Relaxed crystal structures

ScAl3 (Pm-3m), relaxed in PBEsol:
{"group": "Pm-3m", "cell": {"a": 4.072}, "sites": [["Sc", "1a", 0, 0, 0], ["Al", "3c", 0, 0.5, 0.5]]}
